Relaxed surfaces of Na6Se2O9 (Fm-3m)

Miller indices refer to the conventional cell with roughly a = 9.9 Å. A slab's termination, or an adsorbate's site, needn't be the most stable one. Unless it was free, the lattice is the bulk crystal's, which may come from another functional.

A (100) slab (36 Na, 54 O and 12 Se atoms), relaxed in r2SCAN:
102
Lattice="9.8759 0 0 0 9.8759 0 0 0 29.6338" pbc="T T F"
Na 2.218 0 7.718
Na 7.657 0 7.718
Na 0 2.219 7.718
Na 0 7.657 7.718
O 0 0 7.75
O 3.397 1.505 8.908
O 6.478 1.505 8.908
O 1.504 3.398 8.91
O 8.372 3.398 8.91
O 1.504 6.477 8.91
O 8.372 6.477 8.91
O 3.397 8.371 8.908
O 6.478 8.371 8.908
Na 4.938 0 9.95
Se 2.475 2.475 9.861
Se 7.401 2.475 9.861
Na 4.938 4.938 9.927
Se 2.475 7.4 9.861
Se 7.401 7.4 9.861
Na 0 0 10.045
Na 0 4.938 9.953
O 3.436 3.436 10.795
O 6.44 3.436 10.795
O 3.436 6.44 10.795
O 6.44 6.44 10.795
O 1.549 1.549 10.872
O 8.327 1.549 10.872
O 1.549 8.327 10.872
O 8.327 8.327 10.872
O 4.938 0 12.334
Na 4.938 2.333 12.329
O 0 4.938 12.347
Na 2.331 4.938 12.33
Na 7.545 4.938 12.33
Na 4.938 7.542 12.329
Na 2.61 0 12.362
Na 7.265 0 12.362
Na 0 2.614 12.362
Na 0 7.262 12.362
O 1.507 1.517 13.879
O 8.369 1.517 13.879
O 3.41 3.42 13.852
O 6.466 3.42 13.852
O 3.41 6.456 13.852
O 6.466 6.456 13.852
O 1.507 8.359 13.879
O 8.369 8.359 13.879
Na 4.938 0 14.676
Na 0 4.938 14.703
Se 2.469 2.47 14.817
Se 7.407 2.47 14.817
Se 2.469 7.406 14.817
Se 7.407 7.406 14.817
Na 4.938 4.938 14.931
Na 0 0 14.958
O 3.431 1.517 15.755
O 6.445 1.517 15.755
O 1.528 3.42 15.781
O 8.348 3.42 15.781
O 1.528 6.456 15.781
O 8.348 6.456 15.781
O 3.431 8.359 15.755
O 6.445 8.359 15.755
O 0 0 17.3
Na 2.327 0 17.272
Na 7.548 0 17.272
Na 0 2.333 17.305
Na 4.938 2.614 17.272
Na 2.607 4.938 17.303
O 4.938 4.938 17.287
Na 7.269 4.938 17.303
Na 4.938 7.262 17.272
Na 0 7.542 17.305
O 3.389 1.549 18.762
O 6.487 1.549 18.762
O 1.502 3.436 18.839
O 8.374 3.436 18.839
O 1.502 6.44 18.839
O 8.374 6.44 18.839
O 3.389 8.327 18.762
O 6.487 8.327 18.762
Na 4.938 0 19.589
Na 0 0 19.684
Na 0 4.938 19.707
Na 4.938 4.938 19.681
Se 2.463 2.475 19.773
Se 7.413 2.475 19.773
Se 2.463 7.4 19.773
Se 7.413 7.4 19.773
O 1.54 1.505 20.726
O 8.335 1.505 20.726
O 3.434 3.398 20.724
O 6.442 3.398 20.724
O 3.434 6.477 20.724
O 6.442 6.477 20.724
O 1.54 8.371 20.726
O 8.335 8.371 20.726
Na 2.72 0 21.916
O 4.938 0 21.884
Na 7.156 0 21.916
Na 4.938 2.219 21.916
Na 4.938 7.657 21.916

A (100) slab with Na4Se2O8 beyond the crystal's formula (28 Na, 44 O and 10 Se atoms), relaxed in r2SCAN:
82
Lattice="6.9833 0 0 0 13.9666 0 0 0 26.5986" pbc="T T F"
O 0 4.752 7.402
O 0 2.019 7.531
O 2.113 7.52 7.477
O 4.871 7.52 7.477
O 2.123 13.16 7.737
O 4.861 13.16 7.737
Na 3.492 10.516 7.956
Na 0 6.848 8.244
Se 0 3.426 8.345
Na 3.492 3.775 8.327
Se 3.492 7.396 8.344
Na 0 13.932 8.424
Se 3.492 13.362 8.616
O 1.362 3.476 9.329
O 5.622 3.476 9.329
O 3.492 5.999 9.257
O 3.492 8.714 9.391
O 3.492 0.806 9.486
O 3.492 12.072 9.7
Na 1.646 5.332 10.738
Na 5.337 5.332 10.738
Na 1.651 1.657 10.798
Na 5.333 1.657 10.798
O 0 6.96 10.798
Na 1.707 8.454 10.847
Na 5.277 8.454 10.847
O 0 0.024 10.963
Na 1.701 12.489 11.082
Na 5.283 12.489 11.082
O 1.342 10.404 12.074
O 5.641 10.404 12.074
O 1.35 3.542 12.343
O 5.633 3.542 12.343
O 3.492 5.618 12.32
O 3.492 8.28 12.365
O 3.492 1.359 12.551
O 3.492 12.647 12.662
Se 0 10.412 13.038
Na 0 6.916 13.151
Na 0 0.097 13.288
Se 0 3.542 13.285
Se 3.492 6.933 13.314
Na 3.492 10.378 13.31
Na 3.492 3.559 13.448
Se 3.492 0.062 13.56
O 0 11.795 13.937
O 0 9.116 14.048
O 0 2.195 14.234
O 0 4.857 14.278
O 2.141 6.933 14.255
O 4.842 6.933 14.255
O 2.15 0.071 14.525
O 4.834 0.071 14.525
Na 1.791 11.953 15.516
Na 5.192 11.953 15.516
O 3.492 10.451 15.636
Na 1.785 2.021 15.751
Na 5.198 2.021 15.751
O 3.492 3.515 15.8
Na 1.841 8.818 15.801
Na 5.142 8.818 15.801
Na 1.846 5.143 15.861
Na 5.137 5.143 15.861
O 0 12.369 16.898
O 0 9.669 17.112
O 0 1.761 17.207
O 0 4.476 17.342
O 2.13 6.999 17.27
O 4.853 6.999 17.27
Se 0 11.079 17.983
Na 3.492 10.51 18.175
Se 0 3.079 18.255
Na 0 6.7 18.271
Se 3.492 7.049 18.254
Na 3.492 3.627 18.355
Na 0 13.926 18.643
O 1.369 11.281 18.861
O 5.614 11.281 18.861
O 1.379 2.955 19.122
O 5.604 2.955 19.122
O 3.492 8.456 19.068
O 3.492 5.723 19.197

A (100) slab with Na4Se2O8 beyond the crystal's formula (16 Na, 26 O and 6 Se atoms), relaxed in r2SCAN:
48
Lattice="6.9833 0 0 0 6.9833 0 0 0 29.6338" pbc="T T F"
Na 3.494 3.49 7.786
O 3.494 1.365 8.865
O 1.37 3.489 8.867
O 5.618 3.489 8.865
O 3.494 5.613 8.867
Se 0.002 3.489 9.776
Se 3.494 6.981 9.776
Na 0.003 6.981 9.958
Na 3.495 3.488 10.243
O 0.001 2.161 10.77
O 0.001 4.818 10.77
O 2.165 6.982 10.77
O 4.822 6.982 10.77
Na 1.828 1.826 12.341
Na 5.157 1.826 12.341
Na 1.829 5.155 12.34
Na 5.157 5.155 12.341
O 3.493 3.49 12.433
O 0.001 2.149 13.862
O 0.001 4.834 13.861
O 2.149 6.982 13.861
O 4.834 6.982 13.862
Na 3.492 3.491 14.719
Se 3.491 0 14.817
Se 0 3.492 14.817
Na 0 0 14.915
O 3.491 1.343 15.772
O 1.343 3.492 15.773
O 5.641 3.492 15.772
O 3.491 5.641 15.773
O 6.982 0.001 17.201
Na 1.663 1.665 17.293
Na 5.318 1.666 17.293
Na 1.663 5.32 17.293
Na 5.318 5.32 17.293
O 3.49 1.331 18.863
O 1.326 3.493 18.864
O 5.653 3.493 18.863
O 3.49 5.657 18.864
Na 6.98 0.003 19.391
Na 3.489 3.494 19.675
Se 3.49 0.002 19.858
Se 6.981 3.494 19.858
O 2.122 0.003 20.767
O 4.856 0.003 20.768
O 6.98 2.127 20.768
O 6.981 4.861 20.767
Na 6.981 0.002 21.848

A (100) slab with Na2Se2O5 beyond the crystal's formula (32 Na, 50 O and 12 Se atoms), relaxed in r2SCAN:
94
Lattice="9.8759 0 0 0 9.8759 0 0 0 29.6338" pbc="T T F"
Na 5.083 9.285 7.656
O 7.339 2.573 8.065
Na 8.894 4.089 8.174
O 3.172 8.705 8.711
O 2.489 6.031 8.785
O 6.402 7.935 8.837
O 5.376 1.103 9.088
O 8.356 6.067 9.133
Se 6.679 2.048 9.471
O 0.635 3.321 9.467
Se 2.569 7.453 9.602
Se 2.064 2.453 9.761
Se 7.324 7.091 9.906
Na 9.663 9.756 9.915
Na 4.491 4.967 9.965
O 1.068 7.819 10.2
Na 0.471 5.425 10.272
O 7.776 1.18 10.356
O 6.153 3.305 10.411
Na 4.877 9.238 10.411
O 1.463 1.221 10.782
O 2.922 3.449 10.854
O 6.318 6.241 10.902
O 3.584 7.211 10.889
O 8.173 8.148 10.855
Na 0.093 2.698 12.127
Na 4.784 2.27 12.186
Na 7.564 4.824 12.264
Na 2.638 0.01 12.382
Na 9.75 7.295 12.427
Na 7.219 9.873 12.366
O 9.864 5.018 12.467
O 4.938 9.82 12.546
Na 2.275 4.863 12.573
Na 5.025 7.485 12.626
O 8.429 1.58 13.7
O 6.411 3.336 13.666
O 1.542 8.321 13.726
O 1.578 1.501 13.899
O 3.503 3.361 13.915
O 3.419 6.391 13.919
O 6.552 6.389 14.014
O 8.288 8.405 14.004
Se 7.406 2.465 14.649
Na 9.794 4.994 14.733
Na 4.922 0.003 14.796
Se 2.44 7.41 14.773
Na 0.016 9.873 14.837
Se 2.498 2.466 14.861
Na 5.02 4.882 14.9
Se 7.408 7.411 14.985
O 6.526 1.47 15.629
O 8.261 3.487 15.619
O 1.519 3.484 15.715
O 1.435 6.514 15.719
O 3.36 8.375 15.734
O 3.396 1.555 15.908
O 6.384 8.296 15.934
O 8.402 6.54 15.968
Na 9.789 2.39 17.008
O 0 0.056 17.088
Na 2.663 5.013 17.06
Na 5.063 2.581 17.207
O 4.95 4.858 17.167
Na 7.595 0.003 17.268
Na 2.3 9.866 17.252
Na 7.25 5.052 17.37
Na 0.154 7.605 17.448
Na 4.845 7.178 17.507
O 1.354 2.665 18.745
O 8.496 3.635 18.732
O 6.641 1.728 18.778
O 2.015 6.427 18.78
O 3.475 8.655 18.852
Na 0.061 0.638 19.222
O 8.661 6.571 19.222
O 7.038 8.695 19.278
O 3.87 2.057 19.434
Na 4.467 4.451 19.362
Na 5.151 0.12 19.719
Se 7.49 2.784 19.728
Na 0.447 4.909 19.669
Se 2.874 7.422 19.873
Se 2.369 2.423 20.032
O 4.303 6.554 20.167
Se 8.135 7.828 20.162
O 6.458 3.808 20.501
O 9.438 8.773 20.546
O 8.412 1.941 20.797
O 2.449 3.845 20.849
O 1.766 1.171 20.923
Na 5.92 5.787 21.46
O 7.474 7.303 21.569
Na 9.731 0.591 21.977
